Relaxed point defects in La2SnO5 (Pnma)

Each is one defect in a periodic cell, named by the atoms that it adds and removes. Nearby atoms may have rearranged, and its site needn't be the most stable one. Unless it was free, the lattice is the bulk crystal's, which may come from another functional.

Sb in place of one Sn atom (La32O80SbSn15, charge +1), loosely relaxed in r2SCAN:
128
Lattice="7.7286 -7.7924 0 7.7286 7.7924 0 0 0 16.4364" pbc="T T T"
O 6.533 -2.924 0.07
O 6.53 0.973 0.068
O 14.264 0.973 0.078
O 6.533 4.871 0.072
O 4.529 -0.974 0.563
O 12.256 -0.974 0.567
O 4.53 2.921 0.562
O 12.258 2.921 0.567
Sn 4.778 -2.923 1.172
Sn 12.507 -2.923 1.172
Sn 4.776 0.974 1.179
Sn 12.512 0.973 1.182
La 8.661 -2.923 1.346
La 8.662 4.87 1.35
La 8.666 -6.82 1.355
La 8.658 0.973 1.352
O 3.183 -2.913 2.476
O 10.911 -2.937 2.475
O 3.183 0.975 2.496
O 10.91 0.975 2.47
O 8.566 -4.871 2.836
O 6.043 -2.934 2.814
O 8.563 -0.978 2.825
O 6.051 0.973 2.806
O 13.777 0.973 2.83
O 8.559 2.923 2.827
O 6.042 4.882 2.815
O 8.567 6.818 2.837
La 10.567 -4.851 4.015
La 2.843 -0.995 4.011
La 10.573 -0.972 3.999
La 10.567 2.918 4.002
La 6.705 -4.855 4.194
La 6.699 -0.973 4.183
La 14.435 -0.991 4.195
La 6.694 2.92 4.186
O 9.932 -2.912 5.411
O 4.691 -0.956 5.4
O 12.432 -0.971 5.387
O 9.934 0.971 5.426
O 4.687 2.903 5.403
O 12.428 2.918 5.386
O 9.931 4.863 5.412
O 2.085 0.97 5.491
O 7.05 -2.915 5.743
O 7.044 0.973 5.748
O 7.049 4.86 5.743
O 7.074 -6.817 5.839
La 4.786 -2.928 6.849
La 12.453 0.974 6.84
La 12.515 -2.917 6.852
La 4.836 0.973 6.878
Sn 8.651 -2.914 7.029
Sn 8.643 0.973 7.043
Sn 8.65 4.86 7.03
Sb 8.618 -6.819 7.076
O 8.409 -4.907 7.575
O 8.396 6.854 7.571
O 8.394 -0.971 7.661
O 8.396 2.917 7.661
O 2.566 0.971 8.148
O 10.385 -2.934 8.155
O 10.388 0.972 8.163
O 10.384 4.883 8.156
O 5.069 -4.892 8.281
O 5.064 -0.987 8.274
O 12.799 -0.952 8.28
O 5.062 2.933 8.276
O 7.159 -6.817 8.74
O 7.087 -2.944 8.744
O 7.086 4.889 8.745
O 7.036 0.973 8.764
Sn 6.801 -4.87 9.403
Sn 6.818 -0.985 9.386
Sn 6.817 2.931 9.387
Sn 6.803 6.818 9.401
La 2.973 -0.996 9.611
La 10.661 -0.972 9.582
La 2.967 2.943 9.609
La 10.655 2.917 9.58
O 8.418 -4.868 10.659
O 8.406 -0.977 10.683
O 8.406 2.924 10.684
O 8.42 6.815 10.658
O 5.545 -4.881 11.028
O 3.031 -2.93 11.046
O 10.76 -2.918 11.045
O 5.523 -0.994 11.003
O 13.275 -0.965 11.026
O 3.039 0.975 11.033
O 10.757 0.973 11.043
O 5.526 2.939 11.005
La 8.75 -2.922 12.245
La 1.022 0.973 12.229
La 8.753 0.973 12.246
La 8.746 4.869 12.245
La 4.886 -2.927 12.438
La 4.898 0.974 12.416
La 12.609 0.973 12.438
La 4.887 4.872 12.435
O 6.897 -6.82 13.607
O 9.408 -4.875 13.625
O 6.893 -2.924 13.615
O 1.681 -0.971 13.624
O 9.414 -0.977 13.627
O 6.893 0.973 13.612
O 9.414 2.924 13.627
O 6.892 4.871 13.616
O 4.546 -0.969 13.967
O 12.279 -0.975 13.977
O 4.545 2.916 13.967
O 12.279 2.92 13.977
La 6.804 -4.876 15.085
La 6.794 -0.974 15.086
La 6.794 2.92 15.086
La 6.803 6.822 15.086
Sn 2.948 -0.972 15.262
Sn 10.677 -0.975 15.267
Sn 2.948 2.919 15.262
Sn 10.677 2.921 15.267
O 3.197 -2.922 15.883
O 10.925 -2.924 15.883
O 3.191 0.973 15.893
O 10.925 0.973 15.883
O 8.926 -4.872 16.374
O 1.198 -0.975 16.373
O 8.922 -0.975 16.371
O 8.923 2.923 16.372

Sb in place of one Sn atom (La32O80SbSn15, charge -1), loosely relaxed in r2SCAN:
128
Lattice="7.7286 -7.7924 0 7.7286 7.7924 0 0 0 16.4364" pbc="T T T"
O 6.529 -2.945 0.037
O 6.529 4.891 0.037
O 6.547 0.972 0.102
O 4.546 -0.978 0.535
O 12.241 -0.979 0.535
O 4.546 2.924 0.535
O 12.241 2.925 0.535
Sn 12.503 0.973 1.128
Sn 4.777 -2.925 1.154
Sn 12.506 -2.921 1.155
Sn 4.771 0.973 1.172
La 8.697 0.973 1.337
La 8.567 -6.821 1.409
La 8.632 -2.935 1.371
La 8.631 4.881 1.371
O 3.175 -2.945 2.437
O 10.904 -2.902 2.437
O 3.13 0.973 2.381
O 10.938 0.974 2.473
O 13.84 0.974 2.675
O 6.056 -2.885 2.767
O 8.551 -0.959 2.803
O 8.552 2.905 2.803
O 6.056 4.83 2.768
O 8.567 -4.867 2.862
O 5.964 0.974 2.865
O 8.568 6.812 2.863
La 2.901 -0.963 3.989
La 10.544 -1.005 4.017
La 2.901 2.91 3.99
La 10.542 2.952 4.019
La 6.652 -4.885 4.184
La 6.718 -0.992 4.22
La 14.379 -0.962 4.182
La 6.719 2.939 4.22
O 2.616 0.973 5.345
O 9.881 -2.946 5.382
O 4.747 -1.073 5.401
O 12.366 -1.064 5.387
O 9.929 0.973 5.449
O 4.747 3.02 5.4
O 12.365 3.011 5.387
O 9.881 4.894 5.383
O 14.418 0.972 5.504
O 7.067 -2.967 5.768
O 7.042 0.973 5.762
O 7.068 4.916 5.768
La 12.397 0.973 6.746
La 4.691 0.975 6.767
La 4.88 -2.932 6.937
La 4.881 4.879 6.936
Sn 8.682 -2.915 7.041
Sn 8.682 4.861 7.041
Sb 8.667 -6.82 7.136
Sn 8.612 0.974 7.076
O 8.363 -0.998 7.663
O 8.361 2.945 7.663
O 8.443 -4.767 7.857
O 8.443 6.713 7.858
O 10.456 -2.874 8.15
O 10.456 4.821 8.15
O 2.683 0.973 8.207
O 10.336 0.974 8.191
O 5.09 -4.982 8.287
O 5.035 -0.897 8.3
O 12.82 -0.864 8.288
O 5.036 2.844 8.301
O 6.889 -2.9 8.823
O 6.889 4.847 8.824
O 7.162 0.973 8.854
O 7.266 -6.819 8.979
Sn 6.811 -4.859 9.432
Sn 6.785 -0.959 9.416
Sn 6.785 2.905 9.416
Sn 6.812 6.805 9.433
La 2.933 -0.998 9.587
La 10.693 -0.954 9.589
La 2.934 2.943 9.587
La 10.693 2.902 9.59
O 8.401 -1.023 10.699
O 8.4 2.968 10.7
O 8.392 -4.771 10.762
O 8.393 6.719 10.763
O 5.505 -4.914 11.039
O 3.071 -2.93 11.047
O 10.8 -2.916 11.047
O 5.516 -0.92 11.05
O 13.234 -0.933 11.04
O 5.517 2.866 11.05
O 2.98 0.973 11.053
O 10.71 0.973 11.065
La 8.666 -6.818 12.154
La 8.672 0.973 12.191
La 8.814 -2.902 12.276
La 8.816 4.848 12.275
La 4.941 -2.926 12.393
La 4.945 4.871 12.394
La 4.807 0.973 12.472
La 12.533 0.973 12.474
O 6.855 -6.819 13.567
O 6.924 -2.896 13.607
O 9.424 -0.913 13.624
O 6.846 0.974 13.627
O 9.424 2.859 13.624
O 6.926 4.841 13.609
O 9.368 -4.909 13.654
O 1.639 -0.936 13.654
O 4.528 -1.024 13.96
O 12.281 -1.009 13.979
O 4.527 2.97 13.96
O 12.281 2.954 13.98
La 6.842 -4.877 15.036
La 6.841 6.824 15.037
La 6.777 -0.97 15.096
La 6.772 2.915 15.098
Sn 2.933 -0.969 15.262
Sn 10.674 -0.982 15.264
Sn 2.933 2.915 15.263
Sn 10.674 2.928 15.264
O 3.267 0.973 15.816
O 3.167 -2.915 15.873
O 10.896 -2.932 15.873
O 10.914 0.973 15.876
O 8.925 -4.894 16.397
O 1.196 -0.953 16.396
O 8.914 -0.988 16.363
O 14.235 0.974 16.415
O 8.913 2.934 16.362

Sb in place of one Sn atom (La32O80SbSn15, atomic moments summing to 0.9 μB), loosely relaxed in r2SCAN:
128
Lattice="7.7286 -7.7924 0 7.7286 7.7924 0 0 0 16.4364" pbc="T T T"
O 14.254 0.973 0.046
O 6.53 -2.931 0.063
O 6.53 0.973 0.075
O 6.53 4.879 0.062
O 4.535 -0.976 0.557
O 12.249 -0.974 0.558
O 4.535 2.923 0.557
O 12.249 2.921 0.559
Sn 4.777 -2.925 1.169
Sn 12.506 -2.921 1.169
Sn 4.773 0.974 1.178
Sn 12.509 0.973 1.168
La 8.666 0.973 1.348
La 8.631 -6.819 1.379
La 8.654 -2.922 1.354
La 8.653 4.868 1.355
O 3.18 -2.927 2.465
O 10.908 -2.921 2.465
O 3.17 0.974 2.463
O 10.919 0.973 2.474
O 8.566 -4.862 2.839
O 6.046 -2.914 2.801
O 8.566 -0.97 2.822
O 6.034 0.973 2.816
O 13.802 0.974 2.779
O 8.566 2.915 2.822
O 6.046 4.859 2.8
O 8.566 6.808 2.839
La 10.586 -4.856 3.996
La 2.858 -0.99 3.995
La 10.57 -0.973 4.019
La 10.568 2.919 4.02
La 6.693 -4.862 4.19
La 6.705 -0.974 4.195
La 14.421 -0.985 4.187
La 6.705 2.921 4.194
O 9.925 -2.921 5.413
O 4.702 -0.974 5.394
O 12.426 -0.975 5.398
O 2.202 0.973 5.411
O 9.928 0.973 5.422
O 4.702 2.92 5.394
O 12.425 2.922 5.398
O 9.925 4.869 5.412
O 7.034 -6.82 5.698
O 7.05 -2.916 5.744
O 7.061 0.973 5.747
O 7.05 4.863 5.743
La 4.797 -2.924 6.87
La 12.526 -2.923 6.869
La 4.825 0.973 6.868
La 12.525 0.973 6.872
Sb 8.667 -6.819 7.031
Sn 8.649 -2.91 7.044
Sn 8.649 4.857 7.044
Sn 8.65 0.973 7.05
O 8.393 -4.852 7.672
O 8.398 -0.971 7.674
O 8.399 2.917 7.674
O 8.392 6.799 7.672
O 10.406 -2.919 8.159
O 2.711 0.973 8.153
O 10.398 0.973 8.162
O 10.406 4.866 8.159
O 5.044 -4.867 8.292
O 5.056 -0.977 8.285
O 12.771 -0.979 8.293
O 5.056 2.923 8.285
O 7.011 -6.819 8.835
O 7.041 -2.92 8.789
O 7.044 0.973 8.773
O 7.042 4.867 8.789
Sn 6.791 -4.865 9.419
Sn 6.801 -0.974 9.405
Sn 6.801 2.921 9.405
Sn 6.791 6.811 9.419
La 2.948 -0.983 9.59
La 10.656 -0.977 9.587
La 2.948 2.93 9.59
La 10.659 2.924 9.586
O 8.404 -4.863 10.699
O 8.394 -0.97 10.7
O 8.395 2.917 10.699
O 8.404 6.809 10.699
O 5.518 -4.857 11.045
O 5.513 -0.974 11.026
O 13.246 -0.989 11.045
O 10.75 0.974 11.049
O 5.514 2.92 11.026
O 3.021 -2.921 11.053
O 10.749 -2.926 11.053
O 3.02 0.974 11.05
La 8.742 -2.922 12.24
La 1.009 0.973 12.226
La 8.747 0.974 12.248
La 8.742 4.868 12.24
La 4.872 -2.924 12.439
La 4.878 0.973 12.426
La 12.601 0.973 12.434
La 4.872 4.87 12.439
O 6.886 -6.818 13.601
O 9.379 -4.872 13.648
O 6.885 -2.911 13.614
O 1.652 -0.974 13.648
O 9.415 -0.974 13.627
O 6.884 0.973 13.621
O 9.415 2.921 13.628
O 6.885 4.856 13.613
O 4.531 -0.971 13.974
O 12.279 -0.973 13.984
O 4.53 2.918 13.974
O 12.278 2.919 13.983
La 6.816 -4.871 15.069
La 6.782 -0.975 15.093
La 6.782 2.921 15.093
La 6.821 6.818 15.066
Sn 2.936 -0.971 15.269
Sn 10.674 -0.976 15.267
Sn 2.936 2.918 15.269
Sn 10.673 2.923 15.267
O 3.186 -2.92 15.884
O 10.915 -2.925 15.883
O 3.198 0.973 15.884
O 10.911 0.973 15.888
O 8.921 -4.878 16.39
O 1.194 -0.968 16.39
O 8.915 -0.977 16.369
O 8.915 2.924 16.369

Sb in place of one Sn atom (La32O80SbSn15, charge +1), loosely relaxed in HSE06:
128
Lattice="7.7286 -7.7924 0 7.7286 7.7924 0 0 0 16.4364" pbc="T T T"
O 6.525 -2.924 0.064
O 6.521 0.973 0.06
O 14.256 0.973 0.073
O 6.524 4.87 0.065
O 4.523 -0.974 0.564
O 12.244 -0.974 0.574
O 4.524 2.92 0.564
O 12.245 2.921 0.573
Sn 4.776 -2.923 1.174
Sn 12.505 -2.923 1.174
Sn 4.774 0.973 1.179
Sn 12.51 0.973 1.185
La 8.67 -6.82 1.357
La 8.66 -2.921 1.352
La 8.653 0.973 1.354
La 8.66 4.869 1.35
O 3.182 -2.909 2.474
O 10.911 -2.939 2.475
O 3.186 0.974 2.494
O 10.907 0.974 2.467
O 8.561 -4.873 2.84
O 6.042 -2.93 2.808
O 8.558 -0.976 2.837
O 6.054 0.972 2.796
O 13.771 0.973 2.827
O 8.558 2.923 2.835
O 6.042 4.879 2.808
O 8.562 6.819 2.84
La 10.55 -4.851 4.027
La 2.823 -0.995 4.024
La 10.558 -0.974 4.007
La 10.556 2.92 4.009
La 6.689 -4.852 4.183
La 6.682 -0.972 4.177
La 14.421 -0.993 4.186
La 6.682 2.918 4.175
O 9.932 -2.912 5.42
O 4.684 -0.954 5.392
O 12.427 -0.975 5.379
O 9.948 0.973 5.442
O 4.685 2.899 5.391
O 12.425 2.922 5.378
O 9.932 4.86 5.421
O 2.083 0.972 5.502
O 7.048 -2.915 5.748
O 7.05 0.974 5.749
O 7.048 4.858 5.747
O 7.075 -6.816 5.847
La 4.78 -2.926 6.846
La 12.51 -2.921 6.846
La 12.441 0.974 6.827
La 4.849 0.973 6.878
Sn 8.646 -2.912 7.029
Sn 8.642 0.973 7.041
Sn 8.646 4.859 7.029
Sb 8.618 -6.819 7.078
O 8.405 -4.91 7.562
O 8.395 6.856 7.56
O 8.383 -0.969 7.659
O 8.386 2.915 7.66
O 10.375 -2.931 8.162
O 2.556 0.97 8.16
O 10.38 0.973 8.172
O 10.374 4.881 8.163
O 5.079 -4.896 8.277
O 5.071 -0.991 8.271
O 12.808 -0.95 8.277
O 5.069 2.936 8.272
O 7.181 -6.818 8.741
O 7.098 -2.946 8.753
O 7.033 0.973 8.769
O 7.097 4.891 8.752
Sn 6.804 -4.87 9.404
Sn 6.821 -0.985 9.387
Sn 6.82 2.931 9.387
Sn 6.806 6.817 9.402
La 2.975 -0.994 9.612
La 10.66 -0.971 9.586
La 2.968 2.94 9.608
La 10.66 2.918 9.584
O 8.416 -4.87 10.661
O 8.404 -0.976 10.683
O 8.405 2.922 10.682
O 8.417 6.816 10.659
O 5.546 -4.884 11.02
O 5.522 -0.994 10.995
O 13.274 -0.962 11.018
O 3.045 0.974 11.045
O 5.525 2.94 10.998
O 3.035 -2.928 11.053
O 10.763 -2.92 11.052
O 10.763 0.974 11.051
La 1.04 0.973 12.245
La 8.766 -2.919 12.257
La 8.773 0.974 12.258
La 8.765 4.865 12.256
La 4.899 -2.927 12.429
La 4.914 0.973 12.408
La 12.622 0.973 12.434
La 4.899 4.873 12.428
O 6.902 -6.819 13.603
O 9.408 -4.873 13.631
O 6.897 -2.922 13.604
O 1.68 -0.973 13.63
O 9.417 -0.977 13.632
O 6.899 0.973 13.601
O 9.417 2.924 13.632
O 6.897 4.868 13.605
O 4.544 -0.97 13.966
O 12.278 -0.976 13.976
O 4.543 2.916 13.966
O 12.278 2.922 13.976
La 6.802 -4.872 15.082
La 6.794 -0.973 15.085
La 6.794 2.919 15.084
La 6.802 6.819 15.082
Sn 2.95 -0.973 15.26
Sn 10.68 -0.974 15.265
Sn 2.95 2.92 15.26
Sn 10.679 2.921 15.265
O 3.205 -2.922 15.875
O 10.933 -2.925 15.876
O 3.199 0.974 15.884
O 10.933 0.973 15.873
O 8.932 -4.871 16.377
O 1.204 -0.975 16.376
O 8.93 -0.976 16.375
O 8.93 2.922 16.375

Sb in place of one Sn atom (La32O80SbSn15, atomic moments summing to 0.9 μB), relaxed in HSE06:
128
Lattice="7.7286 -7.7924 0 7.7286 7.7924 0 0 0 16.4364" pbc="T T T"
O 14.249 0.969 0.038
O 6.526 -2.924 0.055
O 6.53 0.97 0.069
O 6.525 4.877 0.055
O 4.516 -0.975 0.571
O 12.238 -0.973 0.568
O 4.529 2.922 0.565
O 12.251 2.919 0.561
Sn 4.777 -2.926 1.168
Sn 12.505 -2.92 1.168
Sn 4.775 0.973 1.178
Sn 12.509 0.972 1.168
La 8.632 -6.819 1.38
La 8.65 -2.919 1.366
La 8.679 0.973 1.352
La 8.651 4.864 1.363
O 3.186 -2.933 2.47
O 10.912 -2.92 2.47
O 3.174 0.976 2.468
O 10.928 0.975 2.482
O 6.05 -2.914 2.794
O 8.568 -0.967 2.838
O 6.035 0.971 2.813
O 13.808 0.97 2.77
O 8.563 2.913 2.839
O 6.046 4.864 2.797
O 8.564 -4.862 2.852
O 8.57 6.807 2.852
La 10.575 -4.85 4.01
La 2.856 -0.995 4.003
La 10.559 -0.967 4.04
La 10.552 2.912 4.046
La 6.677 -4.863 4.179
La 6.7 -0.971 4.192
La 14.413 -0.985 4.186
La 6.689 2.917 4.186
O 9.925 -2.921 5.418
O 4.706 -0.966 5.386
O 12.428 -0.97 5.393
O 2.182 0.97 5.411
O 9.925 0.971 5.424
O 4.699 2.912 5.387
O 12.425 2.913 5.392
O 9.93 4.87 5.42
O 7.044 -6.817 5.692
O 7.051 -2.922 5.747
O 7.068 0.974 5.745
O 7.052 4.863 5.747
La 4.788 -2.922 6.857
La 12.52 -2.925 6.858
La 4.853 0.974 6.88
La 12.543 0.972 6.884
Sb 8.683 -6.82 7.009
Sn 8.648 -2.909 7.041
Sn 8.657 0.973 7.045
Sn 8.649 4.855 7.04
O 8.403 -4.856 7.673
O 8.383 -0.969 7.654
O 8.389 2.915 7.656
O 8.396 6.802 7.669
O 2.723 0.972 8.13
O 10.401 -2.912 8.156
O 10.399 0.971 8.162
O 10.401 4.86 8.157
O 5.056 -4.85 8.274
O 5.068 -0.987 8.281
O 12.783 -0.997 8.277
O 5.068 2.932 8.282
O 7.067 -2.921 8.803
O 7.043 0.973 8.774
O 7.066 4.867 8.801
O 6.953 -6.819 8.851
Sn 6.79 -4.864 9.419
Sn 6.81 -0.977 9.404
Sn 6.81 2.922 9.404
Sn 6.79 6.81 9.419
La 2.938 -0.982 9.568
La 10.674 -0.979 9.58
La 2.937 2.929 9.566
La 10.675 2.922 9.577
O 8.402 -4.871 10.694
O 8.412 -0.961 10.686
O 8.412 2.906 10.684
O 8.403 6.819 10.691
O 5.504 -4.846 11.03
O 3.019 -2.913 11.044
O 10.747 -2.934 11.046
O 5.534 -0.978 11.023
O 13.237 -1 11.032
O 3.032 0.973 11.033
O 5.535 2.924 11.023
O 10.764 0.972 11.05
La 8.75 -2.92 12.234
La 1.043 0.975 12.236
La 8.747 4.864 12.23
La 8.775 0.973 12.252
La 4.876 -2.918 12.424
La 4.907 0.975 12.394
La 12.626 0.973 12.408
La 4.876 4.864 12.423
O 6.899 -6.818 13.583
O 9.39 -4.866 13.645
O 6.885 -2.916 13.597
O 1.659 -0.981 13.646
O 9.411 -0.979 13.635
O 6.898 0.975 13.601
O 9.413 2.928 13.63
O 6.884 4.859 13.595
O 4.536 -0.963 13.971
O 12.275 -0.968 13.976
O 4.535 2.91 13.97
O 12.275 2.915 13.975
La 6.811 -4.871 15.067
La 6.797 -0.972 15.077
La 6.788 2.92 15.081
La 6.817 6.817 15.06
Sn 2.943 -0.971 15.265
Sn 10.679 -0.977 15.264
Sn 2.941 2.917 15.264
Sn 10.677 2.924 15.26
O 3.209 -2.921 15.872
O 10.939 -2.927 15.871
O 3.204 0.974 15.879
O 10.911 0.975 15.885
O 8.93 -4.873 16.393
O 1.202 -0.973 16.393
O 8.928 -0.983 16.378
O 8.927 2.927 16.375

Sb in place of one Sn atom (La32O80SbSn15, charge -1), loosely relaxed in HSE06:
128
Lattice="7.7286 -7.7924 0 7.7286 7.7924 0 0 0 16.4364" pbc="T T T"
O 6.528 -2.968 0.029
O 6.528 4.915 0.029
O 6.565 0.973 0.134
O 4.57 -0.981 0.53
O 12.21 -0.973 0.549
O 4.57 2.927 0.53
O 12.21 2.919 0.549
Sn 4.781 -2.933 1.145
Sn 12.509 -2.913 1.146
Sn 12.514 0.973 1.119
Sn 4.769 0.973 1.165
La 8.761 0.974 1.302
La 8.531 -6.819 1.438
La 8.625 -2.941 1.381
La 8.625 4.887 1.38
O 3.102 0.973 2.318
O 3.184 -2.949 2.422
O 10.912 -2.897 2.421
O 10.966 0.973 2.478
O 13.87 0.973 2.647
O 6.069 -2.889 2.748
O 6.069 4.835 2.749
O 8.554 -0.944 2.795
O 8.555 2.891 2.796
O 8.559 -4.863 2.884
O 5.88 0.973 2.907
O 8.56 6.809 2.885
La 10.541 -1.019 4.009
La 2.915 -0.942 3.965
La 2.914 2.889 3.964
La 10.541 2.965 4.01
La 6.646 -4.895 4.2
La 6.711 -0.987 4.203
La 14.375 -0.951 4.2
La 6.712 2.933 4.203
O 9.875 -2.955 5.337
O 2.75 0.974 5.266
O 9.875 4.902 5.337
O 4.762 -1.114 5.391
O 12.354 -1.091 5.377
O 12.355 3.038 5.377
O 4.762 3.06 5.391
O 9.929 0.973 5.478
O 14.371 0.973 5.501
O 7.089 -2.986 5.778
O 7.041 0.973 5.763
O 7.09 4.933 5.778
La 4.657 0.972 6.729
La 12.344 0.974 6.705
La 4.925 -2.928 6.959
Sn 8.734 -2.914 6.994
La 4.926 4.875 6.959
Sn 8.734 4.861 6.994
Sn 8.587 0.973 7.094
Sb 8.587 -6.819 7.28
O 8.319 -1.034 7.653
O 8.318 2.98 7.653
O 8.406 -4.722 7.9
O 8.406 6.668 7.9
O 10.47 -2.871 8.13
O 10.47 4.817 8.13
O 2.616 0.973 8.224
O 10.295 0.974 8.21
O 5.111 -5.036 8.28
O 5.019 -0.854 8.302
O 12.839 -0.81 8.28
O 5.018 2.801 8.302
O 6.718 -2.894 8.92
O 7.193 0.973 8.852
O 6.718 4.841 8.92
O 7.333 -6.819 8.99
Sn 6.768 -0.946 9.427
Sn 6.767 2.892 9.426
Sn 6.793 -4.844 9.463
Sn 6.792 6.79 9.463
La 2.949 -1 9.589
La 10.718 -0.948 9.597
La 2.948 2.945 9.59
La 10.72 2.895 9.597
O 8.4 -1.03 10.689
O 8.4 2.977 10.688
O 8.373 -4.768 10.78
O 8.373 6.716 10.779
O 5.471 -4.949 11.04
O 3.09 -2.921 11.043
O 10.819 -2.925 11.043
O 13.2 -0.897 11.041
O 5.518 -0.882 11.062
O 2.969 0.973 11.056
O 10.699 0.974 11.067
O 5.517 2.828 11.062
La 8.659 -6.819 12.153
La 8.662 0.973 12.196
La 8.846 -2.893 12.291
La 8.846 4.84 12.291
La 4.984 -2.919 12.371
La 4.985 4.865 12.372
La 4.801 0.972 12.484
La 12.508 0.974 12.51
O 6.852 -6.819 13.554
O 6.948 -2.877 13.595
O 9.469 -0.904 13.603
O 9.469 2.85 13.602
O 6.948 4.823 13.596
O 9.344 -4.91 13.677
O 1.615 -0.936 13.677
O 6.839 0.973 13.652
O 4.519 -1.052 13.949
O 4.519 2.997 13.949
O 12.307 -1.027 13.991
O 12.307 2.973 13.991
La 6.882 -4.873 15.016
La 6.882 6.82 15.016
La 6.745 -0.977 15.118
La 6.746 2.922 15.119
Sn 2.936 -0.968 15.259
Sn 10.691 -0.992 15.257
Sn 2.935 2.914 15.26
Sn 10.691 2.938 15.257
O 3.34 0.973 15.745
O 3.183 -2.908 15.866
O 10.911 -2.938 15.867
O 10.911 0.973 15.864
O 8.921 -1.004 16.343
O 8.921 2.95 16.342
O 8.948 -4.909 16.413
O 1.22 -0.937 16.413
O 14.226 0.973 16.39

Nb in place of one Sn atom (La32NbO80Sn15, charge +1), loosely relaxed in r2SCAN:
128
Lattice="7.7286 -7.7924 0 7.7286 7.7924 0 0 0 16.4364" pbc="T T T"
O 6.535 -2.923 0.068
O 6.529 0.973 0.068
O 14.263 0.974 0.067
O 6.535 4.869 0.068
O 4.524 -0.974 0.571
O 12.258 -0.974 0.561
O 4.525 2.921 0.571
O 12.259 2.921 0.561
Sn 4.781 -2.925 1.167
Sn 12.509 -2.92 1.168
Sn 4.779 0.974 1.179
Sn 12.511 0.973 1.175
La 8.66 -6.82 1.353
La 8.657 -2.918 1.35
La 8.658 0.972 1.354
La 8.656 4.866 1.352
O 3.183 -2.929 2.471
O 10.911 -2.919 2.471
O 3.183 0.975 2.491
O 10.913 0.975 2.473
O 8.574 -4.873 2.844
O 6.04 -2.921 2.812
O 8.561 -0.975 2.828
O 6.051 0.972 2.812
O 13.784 0.973 2.81
O 8.559 2.921 2.828
O 6.039 4.868 2.813
O 8.574 6.82 2.844
La 10.599 -4.819 3.969
La 2.872 -1.026 3.966
La 10.565 -0.962 4.014
La 10.561 2.909 4.017
La 6.693 -4.854 4.183
La 6.707 -0.972 4.198
La 14.423 -0.992 4.183
La 6.704 2.918 4.196
O 9.927 -2.918 5.417
O 4.687 -0.952 5.395
O 12.43 -0.959 5.395
O 9.911 0.972 5.414
O 4.686 2.895 5.398
O 12.428 2.906 5.395
O 9.924 4.869 5.417
O 2.115 0.971 5.472
O 7.096 -6.819 5.761
O 7.042 -2.927 5.756
O 7.048 0.974 5.755
O 7.041 4.873 5.756
La 4.767 -2.929 6.845
La 12.496 -2.917 6.845
La 4.856 0.968 6.895
La 12.515 0.974 6.872
Nb 8.678 -6.819 7.002
Sn 8.638 -2.92 7.041
Sn 8.648 0.973 7.049
Sn 8.637 4.866 7.043
O 8.416 -4.937 7.558
O 8.404 6.883 7.563
O 8.393 -0.972 7.668
O 8.395 2.918 7.669
O 2.655 0.971 8.135
O 10.37 -2.947 8.16
O 10.404 0.972 8.151
O 10.368 4.897 8.16
O 5.054 -4.866 8.289
O 5.076 -1.006 8.275
O 12.784 -0.978 8.287
O 5.073 2.949 8.275
O 7.077 -6.817 8.772
O 7.102 -2.958 8.756
O 7.036 0.973 8.768
O 7.1 4.902 8.757
Sn 6.784 -4.882 9.424
Sn 6.822 -0.991 9.388
Sn 6.82 2.936 9.388
Sn 6.787 6.83 9.42
La 2.975 -0.986 9.607
La 10.657 -0.974 9.58
La 2.969 2.932 9.604
La 10.653 2.921 9.577
O 8.416 -4.878 10.663
O 8.407 -0.978 10.686
O 8.407 2.924 10.687
O 8.418 6.825 10.662
O 5.529 -4.873 11.043
O 3.027 -2.925 11.045
O 10.758 -2.923 11.043
O 5.527 -0.99 11.006
O 13.259 -0.972 11.04
O 3.036 0.974 11.038
O 10.752 0.974 11.038
O 5.528 2.934 11.007
La 8.748 -2.927 12.24
La 1.023 0.973 12.239
La 8.752 0.974 12.249
La 8.743 4.873 12.241
La 4.879 -2.921 12.44
La 4.898 0.974 12.417
La 12.599 0.973 12.442
La 4.88 4.867 12.436
O 6.889 -6.82 13.604
O 9.404 -4.872 13.631
O 6.891 -2.922 13.611
O 1.676 -0.974 13.63
O 9.412 -0.979 13.627
O 6.892 0.973 13.613
O 9.411 2.926 13.628
O 6.889 4.868 13.612
O 4.544 -0.965 13.973
O 12.276 -0.978 13.978
O 4.543 2.913 13.972
O 12.277 2.923 13.979
La 6.805 -4.875 15.08
La 6.797 -0.974 15.082
La 6.796 2.92 15.081
La 6.804 6.822 15.081
Sn 2.945 -0.972 15.266
Sn 10.675 -0.976 15.267
Sn 2.945 2.918 15.266
Sn 10.675 2.922 15.267
O 3.195 -2.921 15.886
O 10.924 -2.925 15.886
O 3.188 0.973 15.898
O 10.923 0.973 15.883
O 8.923 -4.869 16.379
O 1.195 -0.977 16.378
O 8.921 -0.976 16.372
O 8.922 2.923 16.373
